Relaxed surfaces of TiIrSi (Pnma)

Miller indices refer to the conventional cell with roughly a = 6.3 Å, b = 3.9 Å, c = 7.2 Å. A slab's termination, or an adsorbate's site, needn't be the most stable one. Unless it was free, the lattice is the bulk crystal's, which may come from another functional.

A (100) slab with Si4 beyond the crystal's formula (Ir8Si12Ti8), relaxed in r2SCAN:
28
Lattice="3.8503 0 0 0 7.1995 0 0 0 28.3931" pbc="T T F"
Si 0.963 0.411 7.608
Si 2.888 6.211 7.707
Si 0.963 2.87 7.993
Ir 2.888 4.037 8.597
Ti 2.888 1.325 9.392
Ti 0.963 5.901 9.679
Ir 0.963 3.143 10.476
Si 2.888 4.481 10.941
Si 0.963 0.884 11.199
Ir 2.888 6.752 11.666
Ti 2.888 2.298 12.478
Ti 0.963 4.892 12.773
Ir 0.963 0.444 13.61
Si 2.888 6.303 14.055
Si 0.963 2.703 14.338
Ir 2.888 4.044 14.783
Ti 2.888 1.293 15.62
Ti 0.963 5.898 15.915
Ir 0.963 3.152 16.727
Si 2.888 4.484 17.194
Si 0.963 0.882 17.452
Ir 2.888 6.743 17.917
Ti 2.888 2.302 18.715
Ti 0.963 4.925 19.001
Ir 0.963 0.438 19.796
Si 2.888 6.47 20.4
Si 0.963 2.611 20.686
Si 2.888 4.011 20.785

A (100) slab with Ir2Si6 beyond the crystal's formula (Ir14Si18Ti12), relaxed in r2SCAN:
44
Lattice="3.8503 0 0 0 14.399 0 0 0 25.2638" pbc="T T F"
Si 2.888 11.899 7.501
Si 0.963 3.181 7.58
Si 2.888 4.585 7.703
Ir 0.963 10.454 7.745
Si 0.963 0.739 8.025
Si 0.963 7.964 8.048
Ir 2.888 6.747 8.63
Ir 2.888 13.942 8.618
Ti 2.888 9.456 9.311
Ti 2.888 2.292 9.384
Ti 0.963 12.138 9.506
Ti 0.963 4.893 9.666
Ir 0.963 0.469 10.499
Ir 0.963 7.652 10.52
Si 2.888 6.302 10.954
Si 2.888 13.504 10.957
Si 0.963 2.723 11.19
Si 0.963 9.896 11.244
Ir 2.888 11.209 11.622
Ir 2.888 4.044 11.667
Ti 2.888 1.304 12.458
Ti 2.888 8.478 12.507
Ti 0.963 5.895 12.806
Ti 0.963 13.12 12.757
Ir 0.963 3.155 13.597
Ir 0.963 10.389 13.642
Si 2.888 11.703 14.02
Si 2.888 4.476 14.074
Si 0.963 0.897 14.309
Si 0.963 8.094 14.307
Ir 2.888 13.947 14.744
Ir 2.888 6.73 14.765
Ti 2.888 2.307 15.597
Ti 2.888 9.46 15.757
Ti 0.963 4.907 15.88
Ti 0.963 12.142 15.953
Ir 0.963 0.453 16.634
Ir 0.963 7.656 16.646
Si 2.888 6.46 17.238
Si 2.888 13.635 17.216
Ir 2.888 11.144 17.519
Si 0.963 2.615 17.561
Si 2.888 4.018 17.684
Si 0.963 9.7 17.762

A (100) slab with Ir2Si6 beyond the crystal's formula (Ir8Si12Ti6), relaxed in r2SCAN:
26
Lattice="3.8503 0 0 0 7.1995 0 0 0 27.5042" pbc="T T F"
Si 2.888 2.725 7.092
Ir 0.963 3.292 8.253
Si 0.963 5.795 8.331
Si 0.963 1.039 9.084
Si 2.888 4.394 9.165
Ir 2.888 6.749 9.474
Ti 2.888 2.308 10.544
Ti 0.963 4.836 10.883
Ir 0.963 0.456 11.435
Si 2.888 6.37 12.052
Si 0.963 2.678 12.335
Ir 2.888 4.083 12.811
Ti 2.888 1.271 13.622
Ti 0.963 5.929 13.882
Ir 0.963 3.117 14.693
Si 2.888 4.521 15.169
Si 0.963 0.829 15.452
Ir 2.888 6.743 16.069
Ti 2.888 2.364 16.621
Ti 0.963 4.892 16.96
Ir 0.963 0.45 18.03
Si 0.963 2.806 18.339
Si 2.888 6.161 18.421
Si 2.888 1.405 19.173
Ir 2.888 3.907 19.251
Si 0.963 4.474 20.412

A (100) slab with Ir2Si2 beyond the crystal's formula (Ir10Si10Ti8), relaxed in r2SCAN:
28
Lattice="3.8503 0 0 0 7.1995 0 0 0 28.3931" pbc="T T F"
Si 2.888 6.118 7.517
Ir 0.963 0.362 7.756
Si 0.963 2.856 8.051
Ir 2.888 4.081 8.654
Ti 2.888 1.348 9.303
Ti 0.963 5.857 9.507
Ir 0.963 3.141 10.528
Si 2.888 4.505 10.982
Si 0.963 0.899 11.221
Ir 2.888 6.793 11.612
Ti 2.888 2.321 12.501
Ti 0.963 4.897 12.79
Ir 0.963 0.457 13.59
Si 2.888 6.317 14.042
Si 0.963 2.717 14.351
Ir 2.888 4.057 14.803
Ti 2.888 1.297 15.603
Ti 0.963 5.921 15.892
Ir 0.963 3.193 16.782
Si 2.888 4.499 17.172
Si 0.963 0.905 17.411
Ir 2.888 6.741 17.865
Ti 2.888 2.258 18.886
Ti 0.963 4.948 19.09
Ir 0.963 0.481 19.739
Si 2.888 6.456 20.342
Ir 2.888 3.962 20.638
Si 0.963 2.518 20.876

A (100) slab with Ti2 beyond the crystal's formula (Ir8Si8Ti10), relaxed in r2SCAN:
26
Lattice="3.8503 0 0 0 7.1995 0 0 0 27.5042" pbc="T T F"
Ti 2.888 1.831 7.605
Ti 0.963 5.829 8.007
Ir 0.963 3.19 8.437
Si 2.888 4.39 8.977
Si 0.963 0.972 9.204
Ir 2.888 6.752 9.434
Ti 2.888 2.31 10.541
Ti 0.963 4.866 10.809
Ir 0.963 0.446 11.529
Si 2.888 6.336 12.03
Si 0.963 2.704 12.341
Ir 2.888 4.074 12.792
Ti 2.888 1.276 13.621
Ti 0.963 5.923 13.884
Ir 0.963 3.125 14.712
Si 2.888 4.496 15.164
Si 0.963 0.863 15.474
Ir 2.888 6.753 15.975
Ti 2.888 2.333 16.695
Ti 0.963 4.89 16.964
Ir 0.963 0.447 18.07
Si 2.888 6.227 18.3
Si 0.963 2.809 18.527
Ir 2.888 4.009 19.068
Ti 2.888 1.371 19.497
Ti 0.963 5.368 19.9

A (100) slab with Si2 beyond the crystal's formula (Ir14Si16Ti14), relaxed in r2SCAN:
44
Lattice="7.1995 0 0 0 7.7006 0 0 0 26.9299" pbc="T T F"
Ti 5.969 2.888 7.848
Si 4.538 0.801 8.601
Ir 3.456 2.887 8.614
Si 4.536 4.973 8.615
Si 0.598 6.74 8.907
Si 1.155 2.889 9.058
Ir 6.79 1.077 9.403
Ir 6.788 4.702 9.398
Ti 2.366 0.678 10.017
Ti 2.366 5.095 10.016
Ti 4.917 6.748 10.412
Ti 4.852 2.865 10.624
Ir 0.404 2.895 11.408
Ir 0.427 6.729 11.39
Si 6.309 0.945 11.778
Si 6.277 4.829 11.757
Si 2.645 2.889 12.032
Si 2.784 6.738 11.984
Ir 4.029 0.999 12.5
Ir 4.034 4.779 12.491
Ti 1.355 0.922 13.298
Ti 1.324 4.855 13.258
Ti 5.844 6.779 13.632
Ti 5.875 2.846 13.672
Ir 3.166 2.921 14.438
Ir 3.17 6.701 14.43
Si 4.415 0.962 14.946
Si 4.554 4.812 14.898
Si 0.923 2.872 15.173
Si 0.89 6.756 15.152
Ir 6.772 0.971 15.54
Ir 6.795 4.806 15.522
Ti 2.348 4.836 16.305
Ti 2.283 0.952 16.518
Ti 4.833 2.606 16.914
Ti 4.834 7.023 16.913
Ir 0.411 2.998 17.532
Ir 0.409 6.623 17.527
Si 6.045 4.811 17.872
Si 6.601 0.961 18.023
Si 2.663 2.728 18.315
Ir 3.743 4.813 18.316
Si 2.662 6.899 18.329
Ti 1.23 4.813 19.082
